Relaxed structures from a DFT study of these cases:
- an N vacancy with added F near the interface of pseudomorphic Al0.25Ga0.75N on GaN(0001)
- an N vacancy near the interface of pseudomorphic Al0.25Ga0.75N on GaN(0001)

They can include metastable forms and reference structures, such as a clean host or a free molecule. Learned potentials proposed many of the starting structures, and made any amorphous part.

A periodic cell (Al20FGa140N159), relaxed in r2SCAN:
320
Lattice="12.7344 0 0 0 11.0283 0 0 0 25.7721" pbc="T T T"
N 3.183 1.838 0.665
N 6.366 1.839 0.709
N 9.547 1.836 0.663
N 12.731 1.838 0.71
N 1.588 4.594 0.712
N 4.775 4.594 0.711
N 7.954 4.595 0.708
N 11.141 4.594 0.71
N -0.001 7.353 0.664
N 3.182 7.355 0.711
N 6.367 7.353 0.665
N 9.547 7.355 0.709
N 1.592 10.106 0.708
N 4.773 10.108 0.711
N 7.959 10.108 0.712
N 11.138 10.105 0.709
Ga 1.596 0.919 1.327
Ga 4.77 0.921 1.333
Ga 7.961 0.921 1.336
Ga 11.132 0.919 1.329
Ga 3.182 3.67 1.332
Ga 6.366 3.675 1.343
Ga 9.545 3.668 1.328
Ga 12.731 3.675 1.343
Ga 1.585 6.437 1.333
Ga 4.78 6.438 1.331
Ga 7.952 6.436 1.334
Ga 11.144 6.439 1.327
Ga 3.182 9.192 1.346
Ga 6.365 9.185 1.337
Ga 9.548 9.19 1.347
Ga 12.733 9.185 1.333
N 1.592 0.913 3.281
N 4.772 0.918 3.288
N 7.954 0.918 3.292
N 11.13 0.912 3.283
N 3.181 3.672 3.29
N 6.364 3.672 3.294
N 9.54 3.669 3.281
N 12.727 3.672 3.298
N 1.587 6.435 3.291
N 4.777 6.437 3.286
N 7.954 6.433 3.29
N 11.139 6.439 3.281
N 3.181 9.193 3.298
N 6.364 9.188 3.293
N 9.546 9.188 3.299
N 12.732 9.189 3.289
Ga 3.18 1.829 3.92
Ga 6.362 1.835 3.93
Ga 9.545 1.835 3.928
Ga 12.728 1.821 3.906
Ga 1.589 4.594 3.918
Ga 4.777 4.598 3.915
Ga 7.954 4.594 3.925
Ga 11.124 4.6 3.903
Ga 3.185 7.354 3.92
Ga 6.366 7.353 3.933
Ga 9.546 7.35 3.928
Ga 12.727 7.354 3.922
Ga 1.588 10.107 3.932
Ga 4.774 10.11 3.932
Ga 7.954 10.108 3.931
Ga 11.139 10.104 3.929
N 11.11 4.604 5.85
N 3.178 1.825 5.871
N 6.358 1.836 5.886
N 9.544 1.833 5.883
N 12.724 1.806 5.854
N 1.582 4.59 5.886
N 4.781 4.602 5.867
N 7.95 4.595 5.88
N 9.547 7.348 5.884
N 3.187 7.358 5.875
N 6.366 7.354 5.886
N 12.726 7.354 5.876
N 1.587 10.107 5.89
N 4.773 10.112 5.888
N 7.955 10.107 5.886
N 11.138 10.097 5.886
Ga 12.681 3.647 6.427
Ga 1.586 0.918 6.527
Ga 4.768 0.919 6.533
Ga 7.95 0.916 6.524
Ga 11.131 0.904 6.518
Ga 3.206 3.661 6.47
Ga 6.363 3.675 6.52
Ga 9.535 3.672 6.514
Ga 4.775 6.436 6.521
Ga 7.956 6.431 6.523
Ga 11.139 6.431 6.518
Ga 1.591 6.455 6.482
Ga 3.182 9.194 6.528
Ga 6.363 9.192 6.528
Ga 9.544 9.184 6.525
Ga 12.732 9.187 6.532
N 12.657 3.637 8.358
N 3.2 3.677 8.428
N 1.586 0.932 8.487
N 4.755 0.933 8.489
N 7.946 0.915 8.478
N 11.127 0.895 8.473
N 6.357 3.677 8.474
N 9.532 3.666 8.47
N 1.6 6.433 8.457
N 4.778 6.441 8.472
N 7.96 6.431 8.477
N 11.153 6.427 8.477
N 0.008 9.172 8.49
N 3.18 9.192 8.481
N 6.36 9.198 8.481
N 9.546 9.179 8.481
Ga 1.55 4.56 8.755
Ga 6.357 1.84 9.121
Ga 9.541 1.825 9.113
Ga 12.709 1.824 9.107
Ga 4.773 4.609 9.117
Ga 7.949 4.594 9.114
Ga 11.125 4.585 9.085
Ga 0.016 7.332 9.148
Ga 9.556 7.341 9.12
Ga 3.195 7.356 9.138
Ga 6.371 7.359 9.117
Ga 1.592 10.115 9.127
Ga 4.77 10.122 9.128
Ga 7.956 10.107 9.12
Ga 11.144 10.086 9.121
Ga 3.171 1.866 9.153
F 1.257 3.86 10.519
N 12.665 1.742 11.076
N 6.367 1.848 11.075
N 9.545 1.82 11.069
N 3.162 1.955 11.108
N 4.817 4.63 11.062
N 7.964 4.598 11.069
N 11.125 4.581 11.051
N 0.097 7.273 11.095
N 9.583 7.323 11.075
N 3.241 7.409 11.076
N 6.401 7.377 11.068
N 11.156 10.042 11.075
N 1.601 10.128 11.081
N 7.97 10.108 11.075
N 4.784 10.162 11.081
Ga 11.102 0.835 11.722
Ga 1.599 0.946 11.717
Ga 7.947 0.916 11.715
Ga 4.747 0.981 11.72
Ga 6.369 3.684 11.705
Ga 9.523 3.661 11.709
Ga 7.976 6.435 11.714
Ga 11.197 6.423 11.717
Ga 4.809 6.466 11.711
Ga 0.043 9.138 11.717
Ga 3.2 9.219 11.711
Ga 6.367 9.213 11.714
Ga 9.552 9.16 11.704
Ga 12.532 3.52 11.754
Ga 3.142 3.903 11.779
Ga 1.769 6.273 11.779
N 0.012 3.673 13.644
N 1.628 0.944 13.68
N 7.992 0.941 13.675
N 11.109 0.929 13.68
N 4.749 0.951 13.682
N 3.206 3.648 13.738
N 9.562 3.64 13.67
N 6.377 3.684 13.653
N 4.822 6.463 13.678
N 7.94 6.453 13.674
N 11.191 6.45 13.678
N 0.008 9.157 13.678
N 3.197 9.207 13.66
N 6.374 9.164 13.675
N 9.555 9.186 13.652
N 1.581 6.489 13.756
Ga 0.006 1.822 14.305
Al 3.191 1.847 14.289
Ga 6.37 1.847 14.295
Al 9.553 1.837 14.281
Ga 1.613 4.621 14.299
Ga 4.795 4.611 14.311
Ga 7.967 4.599 14.293
Ga 11.145 4.604 14.302
Al 0.015 7.362 14.294
Ga 3.205 7.374 14.314
Al 6.38 7.361 14.279
Ga 9.562 7.35 14.292
Ga 1.601 10.113 14.294
Ga 4.785 10.124 14.294
Ga 7.966 10.112 14.292
Ga 11.149 10.1 14.295
N 3.188 1.838 16.185
N 9.555 1.842 16.173
N 7.936 4.581 16.249
N 6.378 7.358 16.174
N 9.558 7.389 16.248
N 12.732 7.36 16.19
N 7.997 10.096 16.248
N 0.002 1.876 16.253
N 6.373 1.88 16.252
N 1.559 4.579 16.259
N 4.819 4.587 16.265
N 11.18 4.579 16.25
N 3.2 7.399 16.27
N 1.628 10.095 16.253
N 4.753 10.099 16.252
N 11.116 10.093 16.251
Ga 1.592 6.444 16.849
Al 9.556 9.192 16.849
Ga 1.604 0.925 16.858
Ga 4.775 0.928 16.857
Ga 7.969 0.926 16.853
Ga 11.137 0.923 16.854
Al 0.005 3.679 16.856
Ga 3.189 3.674 16.851
Al 6.375 3.681 16.854
Ga 9.555 3.671 16.855
Ga 4.794 6.446 16.863
Ga 7.96 6.441 16.853
Ga 11.154 6.441 16.859
Ga 0.005 9.188 16.86
Al 3.192 9.199 16.856
Ga 6.374 9.189 16.853
N 0.002 3.678 18.745
N 6.373 3.679 18.744
N 3.188 9.198 18.746
N 9.555 9.192 18.74
N 1.627 0.942 18.814
N 4.747 0.942 18.813
N 7.996 0.941 18.809
N 11.112 0.94 18.81
N 3.188 3.642 18.811
N 9.555 3.64 18.81
N 1.563 6.456 18.811
N 4.815 6.457 18.818
N 7.93 6.455 18.81
N 11.178 6.453 18.814
N 0.004 9.157 18.815
N 6.372 9.155 18.811
Ga 0.002 1.847 19.416
Al 3.187 1.843 19.413
Ga 6.372 1.848 19.415
Al 9.554 1.84 19.413
Ga 1.591 4.596 19.412
Ga 4.785 4.595 19.414
Ga 7.958 4.595 19.415
Ga 11.151 4.594 19.417
Al 0.005 7.355 19.412
Ga 3.188 7.363 19.413
Al 6.373 7.356 19.415
Ga 9.555 7.361 19.415
Ga 1.601 10.11 19.417
Ga 4.775 10.11 19.416
Ga 7.969 10.109 19.413
Ga 11.14 10.108 19.415
N 3.186 1.84 21.302
N 9.553 1.84 21.301
N 0.002 7.354 21.302
N 6.371 7.355 21.303
N 0.001 1.878 21.373
N 6.37 1.878 21.372
N 1.561 4.578 21.371
N 4.811 4.578 21.372
N 7.929 4.578 21.372
N 11.177 4.578 21.373
N 3.186 7.393 21.372
N 9.553 7.392 21.372
N 1.627 10.093 21.374
N 4.745 10.092 21.373
N 7.994 10.092 21.37
N 11.111 10.092 21.372
Ga 1.6 0.925 21.974
Ga 4.771 0.925 21.973
Ga 7.967 0.924 21.973
Ga 11.137 0.924 21.974
Al 0.002 3.678 21.974
Ga 3.185 3.671 21.973
Al 6.369 3.678 21.974
Ga 9.552 3.67 21.974
Ga 1.588 6.439 21.973
Ga 4.784 6.439 21.973
Ga 7.955 6.439 21.974
Ga 11.151 6.439 21.974
Ga 0.001 9.184 21.973
Al 3.186 9.192 21.974
Ga 6.37 9.185 21.974
Al 9.552 9.192 21.974
N 1.627 0.94 23.93
N 4.741 0.94 23.93
N 7.993 0.939 23.929
N 11.107 0.939 23.93
N 3.183 3.637 23.93
N 9.55 3.636 23.93
N 0 3.677 23.867
N 6.367 3.677 23.866
N 1.557 6.454 23.93
N 4.811 6.455 23.93
N 7.924 6.454 23.929
N 11.177 6.454 23.93
N 0 9.15 23.928
N 3.184 9.191 23.866
N 6.368 9.151 23.93
N 9.55 9.191 23.866
Ga -0.001 1.843 24.53
Al 3.184 1.839 24.538
Ga 6.367 1.843 24.529
Al 9.55 1.838 24.538
Ga 1.588 4.594 24.53
Ga 4.779 4.594 24.53
Ga 7.954 4.594 24.529
Ga 11.146 4.594 24.529
Al 0.001 7.353 24.538
Ga 3.184 7.358 24.53
Al 6.367 7.354 24.539
Ga 9.55 7.358 24.529
Ga 1.596 10.107 24.528
Ga 4.772 10.108 24.53
Ga 7.963 10.108 24.532
Ga 11.138 10.107 24.529

A periodic cell (Al20FGa140N159, charge +2), relaxed in HSE06:
320
Lattice="12.7344 0 0 0 11.0283 0 0 0 25.7721" pbc="T T T"
N 3.183 1.839 0.673
N 6.367 1.84 0.713
N 9.549 1.838 0.669
N 12.733 1.841 0.718
N 1.589 4.594 0.72
N 4.776 4.594 0.717
N 7.956 4.594 0.713
N 11.144 4.593 0.717
N 0 7.352 0.673
N 3.182 7.354 0.718
N 6.366 7.353 0.669
N 9.549 7.355 0.713
N 1.593 10.108 0.714
N 4.773 10.108 0.714
N 7.96 10.108 0.713
N 11.139 10.108 0.714
Ga 1.595 0.921 1.327
Ga 4.771 0.921 1.327
Ga 7.962 0.921 1.328
Ga 11.135 0.921 1.327
Ga 3.183 3.671 1.332
Ga 6.367 3.675 1.34
Ga 9.548 3.67 1.327
Ga 12.733 3.676 1.345
Ga 1.586 6.436 1.332
Ga 4.78 6.437 1.327
Ga 7.953 6.436 1.328
Ga 11.144 6.437 1.327
Ga 3.183 9.192 1.341
Ga 6.367 9.185 1.328
Ga 9.549 9.19 1.341
Ga 12.732 9.186 1.327
N 1.592 0.918 3.292
N 4.774 0.919 3.292
N 7.959 0.92 3.292
N 11.137 0.919 3.292
N -0.001 3.676 3.311
N 3.182 3.674 3.303
N 6.367 3.675 3.299
N 9.547 3.673 3.291
N 1.589 6.434 3.303
N 4.778 6.435 3.292
N 7.956 6.434 3.292
N 11.141 6.435 3.291
N 3.183 9.192 3.3
N 6.366 9.188 3.292
N 9.549 9.19 3.3
N 12.732 9.19 3.292
Ga 3.184 1.831 3.913
Ga 6.368 1.836 3.917
Ga 9.547 1.837 3.92
Ga 12.731 1.83 3.909
Ga 1.591 4.595 3.918
Ga 4.78 4.598 3.91
Ga 7.958 4.596 3.916
Ga 11.133 4.598 3.909
Ga 3.188 7.355 3.91
Ga 6.369 7.354 3.92
Ga 9.546 7.353 3.916
Ga 12.727 7.356 3.913
Ga 1.589 10.108 3.916
Ga 4.778 10.109 3.916
Ga 7.957 10.11 3.917
Ga 11.139 10.109 3.916
N 3.185 1.828 5.882
N 6.367 1.838 5.883
N 9.548 1.838 5.885
N 12.73 1.827 5.88
N 1.591 4.595 5.919
N 4.783 4.599 5.88
N 7.958 4.597 5.883
N 11.131 4.599 5.88
N 3.19 7.358 5.88
N 6.367 7.353 5.884
N 9.548 7.352 5.882
N 12.725 7.359 5.882
N 1.59 10.108 5.884
N 4.777 10.108 5.883
N 7.957 10.11 5.882
N 11.139 10.108 5.883
Ga 1.59 0.914 6.503
Ga 4.783 0.913 6.505
Ga 7.957 0.916 6.508
Ga 11.133 0.913 6.505
Ga 3.212 3.659 6.464
Ga 6.373 3.674 6.505
Ga 9.541 3.674 6.505
Ga 12.703 3.659 6.462
Ga 4.78 6.437 6.503
Ga 7.958 6.434 6.507
Ga 11.134 6.437 6.503
Ga 1.591 6.467 6.464
Ga 3.186 9.198 6.505
Ga 6.369 9.19 6.507
Ga 9.545 9.19 6.507
Ga 12.729 9.198 6.505
N 1.59 0.918 8.474
N 4.775 0.919 8.473
N 7.957 0.919 8.473
N 11.14 0.919 8.473
N 3.196 3.667 8.472
N 6.365 3.676 8.475
N 9.549 3.676 8.473
N 12.717 3.667 8.474
N 1.59 6.45 8.472
N 4.774 6.433 8.474
N 7.957 6.434 8.472
N 11.141 6.433 8.473
N 3.182 9.19 8.476
N 6.367 9.189 8.471
N 9.548 9.189 8.473
N 12.733 9.191 8.474
Ga 1.59 4.595 8.748
Ga 3.184 1.82 9.09
Ga 6.37 1.835 9.102
Ga 9.545 1.837 9.099
Ga 12.73 1.818 9.092
Ga 4.788 4.604 9.092
Ga 7.958 4.6 9.095
Ga 11.123 4.604 9.091
Ga 3.197 7.359 9.092
Ga 6.372 7.356 9.101
Ga 9.543 7.355 9.103
Ga 12.717 7.361 9.09
Ga 1.589 10.106 9.102
Ga 4.782 10.108 9.095
Ga 7.956 10.11 9.103
Ga 11.135 10.108 9.095
N 0.004 1.827 11.06
N 3.177 1.831 11.055
N 6.365 1.839 11.066
N 9.55 1.842 11.06
F 1.595 4.597 11.121
N 4.771 4.605 11.06
N 7.96 4.606 11.058
N 11.138 4.606 11.059
N 3.189 7.346 11.061
N 9.552 7.347 11.065
N 12.726 7.349 11.055
N 6.363 7.35 11.06
N 1.588 10.11 11.067
N 4.783 10.106 11.059
N 7.955 10.111 11.064
N 11.137 10.106 11.059
Ga 1.593 0.909 11.725
Ga 4.798 0.894 11.712
Ga 7.959 0.915 11.71
Ga 11.113 0.894 11.711
Ga 6.397 3.674 11.699
Ga 9.518 3.671 11.711
Ga 4.79 6.443 11.725
Ga 7.956 6.441 11.711
Ga 11.129 6.443 11.725
Ga 3.198 9.218 11.7
Ga 6.375 9.185 11.711
Ga 9.54 9.187 11.699
Ga 12.717 9.216 11.713
Ga 3.393 3.552 11.792
Ga 12.523 3.554 11.778
Ga 1.589 6.676 11.792
N -0.001 3.676 13.646
N 6.364 3.678 13.639
N 3.182 9.187 13.641
N 9.55 9.191 13.641
N 1.621 0.935 13.671
N 4.742 0.938 13.663
N 7.988 0.939 13.664
N 11.114 0.938 13.663
N 3.184 3.64 13.672
N 9.552 3.644 13.663
N 1.561 6.452 13.672
N 4.804 6.451 13.672
N 7.928 6.451 13.666
N 11.172 6.45 13.671
N 6.366 9.156 13.666
N 12.733 9.152 13.664
Ga -0.001 1.819 14.317
Al 3.183 1.817 14.301
Ga 6.37 1.839 14.297
Al 9.547 1.838 14.281
Ga 1.589 4.594 14.299
Ga 4.797 4.606 14.319
Ga 7.956 4.598 14.3
Ga 11.125 4.606 14.316
Ga 3.204 7.364 14.319
Al 6.373 7.357 14.284
Ga 9.543 7.36 14.3
Al 12.715 7.36 14.301
Ga 1.592 10.101 14.302
Ga 4.778 10.107 14.3
Ga 7.96 10.111 14.295
Ga 11.134 10.106 14.3
N 3.182 1.838 16.175
N 9.551 1.839 16.167
N 0 1.873 16.249
N 6.366 1.874 16.242
N 1.561 4.578 16.232
N 7.928 4.577 16.243
N 11.173 4.578 16.249
N 0 7.352 16.175
N 6.366 7.352 16.169
N 9.55 7.387 16.244
N 1.621 10.091 16.245
N 4.743 10.092 16.244
N 7.988 10.092 16.242
N 11.112 10.092 16.244
N 4.804 4.578 16.25
N 3.183 7.387 16.251
Ga 1.599 0.921 16.868
Ga 4.771 0.922 16.864
Ga 7.966 0.923 16.858
Ga 11.13 0.922 16.864
Ga 3.183 3.667 16.866
Al 6.369 3.674 16.859
Ga 9.547 3.665 16.864
Al 12.733 3.676 16.86
Ga 1.583 6.438 16.867
Ga 4.787 6.44 16.869
Ga 7.95 6.438 16.861
Ga 11.146 6.44 16.868
Al 3.183 9.194 16.86
Ga 6.368 9.182 16.86
Al 9.548 9.191 16.855
Ga 12.732 9.184 16.866
N 0.001 3.677 18.74
N 6.366 3.676 18.741
N 3.182 9.19 18.742
N 9.55 9.191 18.739
N 1.623 0.938 18.811
N 4.742 0.938 18.809
N 7.99 0.939 18.806
N 11.11 0.938 18.809
N 3.181 3.639 18.809
N 9.55 3.639 18.809
N 1.559 6.45 18.809
N 4.807 6.452 18.812
N 7.926 6.452 18.808
N 11.174 6.452 18.811
N -0.001 9.153 18.81
N 6.366 9.153 18.807
Al 3.183 1.838 19.421
Ga 6.367 1.846 19.422
Al 9.549 1.838 19.419
Ga 12.733 1.846 19.423
Ga 1.584 4.591 19.426
Ga 4.782 4.591 19.423
Ga 7.951 4.592 19.422
Ga 11.148 4.591 19.423
Al -0.001 7.352 19.421
Ga 3.183 7.361 19.424
Al 6.367 7.353 19.42
Ga 9.549 7.361 19.422
Ga 1.598 10.105 19.425
Ga 4.768 10.105 19.422
Ga 7.965 10.106 19.419
Ga 11.134 10.105 19.422
N 3.183 1.839 21.304
N 9.55 1.838 21.303
N 0 7.352 21.305
N 6.366 7.352 21.304
N -0.001 1.876 21.373
N 6.366 1.875 21.372
N 1.559 4.577 21.375
N 4.806 4.577 21.373
N 7.926 4.577 21.373
N 11.174 4.577 21.373
N 3.182 7.389 21.374
N 9.55 7.389 21.372
N 1.623 10.091 21.375
N 4.742 10.091 21.373
N 7.99 10.091 21.371
N 11.11 10.091 21.373
Ga 1.599 0.924 21.98
Ga 4.767 0.924 21.979
Ga 7.966 0.923 21.978
Ga 11.134 0.924 21.979
Ga 3.183 3.667 21.981
Al 6.366 3.676 21.979
Ga 9.55 3.667 21.979
Al 12.733 3.676 21.981
Ga 1.583 6.438 21.981
Ga 4.782 6.438 21.98
Ga 7.95 6.438 21.978
Ga 11.149 6.438 21.979
Al 3.183 9.19 21.98
Ga 6.367 9.182 21.978
Al 9.549 9.191 21.979
Ga 12.733 9.181 21.98
N 1.625 0.939 23.935
N 4.74 0.939 23.933
N 7.992 0.939 23.932
N 11.108 0.939 23.933
N 3.182 3.637 23.935
N 9.55 3.637 23.933
N -0.001 3.676 23.873
N 6.365 3.676 23.871
N 1.557 6.452 23.936
N 4.808 6.453 23.934
N 7.924 6.453 23.932
N 11.176 6.453 23.934
N 3.182 9.19 23.872
N 6.366 9.151 23.932
N 9.549 9.19 23.87
N 12.733 9.15 23.934
Al 3.183 1.838 24.543
Ga 6.367 1.843 24.53
Al 9.549 1.838 24.54
Ga 12.733 1.843 24.533
Ga 1.586 4.593 24.534
Ga 4.779 4.592 24.533
Ga 7.954 4.593 24.53
Ga 11.146 4.593 24.532
Al -0.001 7.352 24.542
Ga 3.182 7.357 24.533
Al 6.367 7.353 24.54
Ga 9.549 7.358 24.53
Ga 1.595 10.107 24.531
Ga 4.77 10.107 24.531
Ga 7.962 10.107 24.53
Ga 11.136 10.107 24.53

A periodic cell (Al20FGa140N159, charge +1, net moment 1 μB), relaxed in HSE06:
320
Lattice="12.7344 0 0 0 11.0283 0 0 0 25.7721" pbc="T T T"
N 0 1.837 0.714
N 3.185 1.835 0.67
N 6.369 1.837 0.711
N 9.551 1.834 0.667
N 1.591 4.591 0.716
N 4.778 4.591 0.714
N 7.958 4.591 0.711
N 11.146 4.59 0.714
N 0.002 7.349 0.67
N 6.369 7.349 0.668
N 3.184 7.351 0.714
N 9.551 7.352 0.712
N 1.595 10.104 0.711
N 4.775 10.104 0.712
N 7.962 10.105 0.712
N 11.141 10.104 0.712
Ga 1.597 0.917 1.328
Ga 4.773 0.917 1.329
Ga 7.965 0.918 1.331
Ga 11.137 0.917 1.329
Ga 0.001 3.672 1.345
Ga 3.185 3.667 1.332
Ga 6.369 3.672 1.342
Ga 9.55 3.666 1.329
Ga 1.588 6.433 1.332
Ga 4.782 6.434 1.329
Ga 7.955 6.433 1.331
Ga 11.147 6.434 1.329
Ga 0.001 9.182 1.33
Ga 3.185 9.188 1.343
Ga 6.369 9.181 1.331
Ga 9.551 9.187 1.344
N 1.594 0.912 3.287
N 4.777 0.913 3.289
N 7.961 0.914 3.291
N 11.139 0.913 3.289
N 0 3.671 3.305
N 3.185 3.668 3.297
N 6.37 3.67 3.297
N 9.549 3.668 3.289
N 1.591 6.429 3.297
N 4.78 6.431 3.289
N 7.958 6.429 3.291
N 11.143 6.431 3.289
N 0 9.185 3.291
N 3.185 9.187 3.299
N 6.369 9.183 3.291
N 9.551 9.185 3.299
Ga -0.001 1.824 3.912
Ga 3.186 1.826 3.916
Ga 6.369 1.831 3.921
Ga 9.55 1.832 3.924
Ga 1.593 4.59 3.921
Ga 4.782 4.594 3.913
Ga 7.961 4.591 3.92
Ga 11.136 4.594 3.912
Ga 3.188 7.349 3.916
Ga 6.37 7.348 3.925
Ga 9.55 7.347 3.922
Ga 12.731 7.35 3.92
Ga 1.592 10.103 3.922
Ga 4.779 10.104 3.922
Ga 7.959 10.105 3.923
Ga 11.142 10.103 3.922
N 3.187 1.819 5.876
N 6.369 1.831 5.883
N 9.551 1.831 5.884
N 12.733 1.818 5.874
N 1.593 4.587 5.902
N 4.786 4.594 5.874
N 7.96 4.591 5.882
N 11.132 4.594 5.874
N 6.369 7.346 5.885
N 9.551 7.346 5.883
N 3.189 7.35 5.88
N 12.731 7.35 5.882
N 1.592 10.102 5.885
N 4.779 10.101 5.884
N 7.96 10.103 5.884
N 11.142 10.1 5.884
Ga 1.592 0.91 6.512
Ga 4.782 0.907 6.512
Ga 7.959 0.911 6.515
Ga 11.137 0.906 6.512
Ga 3.211 3.654 6.468
Ga 6.373 3.668 6.51
Ga 9.545 3.668 6.51
Ga 12.707 3.653 6.467
Ga 1.593 6.449 6.483
Ga 4.779 6.43 6.512
Ga 7.96 6.428 6.514
Ga 11.14 6.43 6.512
Ga -0.001 9.188 6.516
Ga 3.186 9.188 6.516
Ga 6.37 9.183 6.516
Ga 9.549 9.183 6.515
N 3.208 3.654 8.444
N 12.709 3.653 8.444
N 1.592 0.916 8.479
N 4.779 0.909 8.473
N 7.959 0.911 8.475
N 11.14 0.908 8.473
N 6.369 3.669 8.475
N 9.549 3.668 8.472
N 1.593 6.43 8.473
N 4.773 6.428 8.475
N 7.96 6.427 8.474
N 11.147 6.428 8.476
N 0.003 9.182 8.477
N 3.182 9.183 8.479
N 6.369 9.182 8.475
N 9.55 9.181 8.477
Ga 1.591 4.566 8.812
Ga 3.191 1.819 9.103
Ga 6.371 1.829 9.108
Ga 9.549 1.829 9.105
Ga 12.727 1.816 9.104
Ga 4.784 4.595 9.092
Ga 7.96 4.592 9.102
Ga 11.132 4.595 9.091
Ga 6.37 7.347 9.11
Ga 9.55 7.345 9.112
Ga 3.191 7.35 9.119
Ga 12.73 7.35 9.118
Ga 1.592 10.102 9.113
Ga 4.781 10.099 9.108
Ga 7.959 10.102 9.111
Ga 11.141 10.098 9.108
F 1.584 4.037 10.791
N 3.206 1.808 11.067
N 6.372 1.835 11.069
N 9.549 1.836 11.064
N 12.712 1.798 11.071
N 4.776 4.6 11.058
N 7.962 4.599 11.063
N 11.138 4.598 11.057
N 6.367 7.342 11.066
N 9.555 7.338 11.071
N 3.195 7.374 11.074
N 12.732 7.37 11.07
N 1.591 10.114 11.073
N 4.791 10.102 11.067
N 7.958 10.104 11.07
N 11.135 10.097 11.067
Ga 1.595 0.912 11.719
Ga 4.801 0.89 11.716
Ga 7.962 0.911 11.711
Ga 11.113 0.885 11.715
Ga 6.391 3.672 11.698
Ga 9.528 3.668 11.709
Ga 4.772 6.443 11.721
Ga 7.959 6.434 11.713
Ga 11.154 6.442 11.721
Ga 3.193 9.211 11.707
Ga 6.374 9.177 11.713
Ga 9.546 9.178 11.701
Ga 12.729 9.205 11.719
Ga 3.348 3.574 11.772
Ga 12.566 3.567 11.756
Ga 1.597 6.514 11.78
N 0.005 3.678 13.646
N 6.366 3.68 13.643
N 9.551 9.191 13.648
N 1.623 0.94 13.674
N 4.749 0.94 13.673
N 7.99 0.939 13.67
N 11.112 0.94 13.672
N 3.185 3.642 13.674
N 9.555 3.646 13.666
N 1.565 6.495 13.733
N 4.806 6.455 13.676
N 7.931 6.451 13.671
N 11.177 6.455 13.676
N 3.189 9.202 13.652
N 6.369 9.157 13.672
N 12.732 9.167 13.677
Ga 0.002 1.827 14.309
Al 3.185 1.825 14.294
Ga 6.372 1.843 14.296
Al 9.55 1.841 14.281
Ga 1.592 4.622 14.284
Ga 4.792 4.609 14.309
Ga 7.959 4.598 14.296
Ga 11.135 4.608 14.307
Ga 3.201 7.376 14.32
Al 6.373 7.356 14.282
Ga 9.549 7.358 14.297
Al 12.722 7.374 14.306
Ga 1.595 10.108 14.302
Ga 4.782 10.112 14.301
Ga 7.962 10.11 14.294
Ga 11.136 10.112 14.301
N 3.185 1.841 16.177
N 9.552 1.842 16.171
N 6.369 1.877 16.246
N 1.562 4.581 16.235
N 7.93 4.579 16.246
N 11.175 4.581 16.249
N 6.369 7.354 16.172
N 9.551 7.389 16.248
N 12.728 7.361 16.189
N 7.99 10.095 16.246
N 0.001 1.876 16.25
N 4.807 4.581 16.25
N 3.192 7.395 16.264
N 1.623 10.096 16.252
N 4.748 10.096 16.25
N 11.112 10.097 16.25
Ga 1.601 0.925 16.863
Ga 4.773 0.926 16.86
Ga 7.968 0.925 16.856
Ga 11.133 0.927 16.86
Al 0.003 3.68 16.853
Ga 3.183 3.672 16.858
Al 6.37 3.677 16.854
Ga 9.55 3.669 16.858
Ga 1.585 6.444 16.855
Ga 4.788 6.442 16.866
Ga 7.953 6.44 16.858
Ga 11.147 6.442 16.865
Ga -0.001 9.19 16.866
Al 3.187 9.198 16.861
Ga 6.37 9.184 16.858
Al 9.55 9.193 16.853
N 0.002 3.679 18.739
N 6.368 3.678 18.741
N 3.185 9.194 18.747
N 9.552 9.192 18.741
N 1.625 0.941 18.812
N 4.745 0.94 18.811
N 7.993 0.94 18.808
N 11.111 0.94 18.81
N 3.184 3.641 18.808
N 9.552 3.641 18.809
N 1.561 6.453 18.808
N 4.81 6.453 18.814
N 7.928 6.453 18.809
N 11.175 6.453 18.814
N 0.001 9.157 18.815
N 6.368 9.154 18.81
Ga 0.001 1.849 19.418
Al 3.185 1.841 19.417
Ga 6.369 1.848 19.418
Al 9.551 1.84 19.416
Ga 1.586 4.594 19.419
Ga 4.784 4.592 19.419
Ga 7.953 4.593 19.418
Ga 11.151 4.592 19.419
Al 0.001 7.354 19.416
Ga 3.185 7.362 19.418
Al 6.369 7.354 19.417
Ga 9.551 7.362 19.419
Ga 1.6 10.108 19.422
Ga 4.771 10.107 19.419
Ga 7.967 10.107 19.417
Ga 11.135 10.108 19.419
N 3.185 1.839 21.303
N 9.552 1.838 21.302
N 0.002 7.352 21.303
N 6.369 7.353 21.304
N 0.001 1.876 21.372
N 6.369 1.875 21.372
N 1.561 4.577 21.372
N 4.809 4.576 21.372
N 7.928 4.577 21.372
N 11.176 4.576 21.372
N 3.185 7.389 21.372
N 9.552 7.39 21.373
N 1.625 10.092 21.375
N 4.745 10.091 21.373
N 7.992 10.091 21.371
N 11.111 10.091 21.373
Ga 1.601 0.924 21.977
Ga 4.769 0.924 21.976
Ga 7.968 0.923 21.975
Ga 11.136 0.924 21.976
Al 0.001 3.676 21.978
Ga 3.185 3.668 21.977
Al 6.368 3.676 21.977
Ga 9.552 3.667 21.976
Ga 1.585 6.438 21.977
Ga 4.784 6.438 21.976
Ga 7.953 6.437 21.976
Ga 11.151 6.438 21.976
Ga 0.001 9.181 21.976
Al 3.185 9.19 21.977
Ga 6.369 9.182 21.976
Al 9.551 9.19 21.977
N 1.627 0.938 23.932
N 4.742 0.937 23.931
N 7.994 0.937 23.93
N 11.11 0.937 23.931
N 3.184 3.635 23.932
N 9.552 3.635 23.931
N 0.001 3.675 23.87
N 6.368 3.675 23.869
N 1.559 6.451 23.932
N 4.81 6.451 23.932
N 7.926 6.451 23.931
N 11.178 6.451 23.932
N 0.001 9.149 23.931
N 6.368 9.149 23.931
N 3.185 9.188 23.869
N 9.551 9.189 23.869
Ga 0.001 1.842 24.531
Al 3.185 1.837 24.541
Ga 6.369 1.841 24.53
Al 9.552 1.836 24.539
Ga 1.589 4.591 24.532
Ga 4.781 4.591 24.531
Ga 7.956 4.591 24.53
Ga 11.148 4.591 24.531
Al 0.001 7.35 24.541
Ga 3.185 7.355 24.531
Al 6.369 7.351 24.54
Ga 9.552 7.356 24.53
Ga 1.597 10.105 24.529
Ga 4.772 10.105 24.53
Ga 7.964 10.105 24.531
Ga 11.139 10.105 24.53
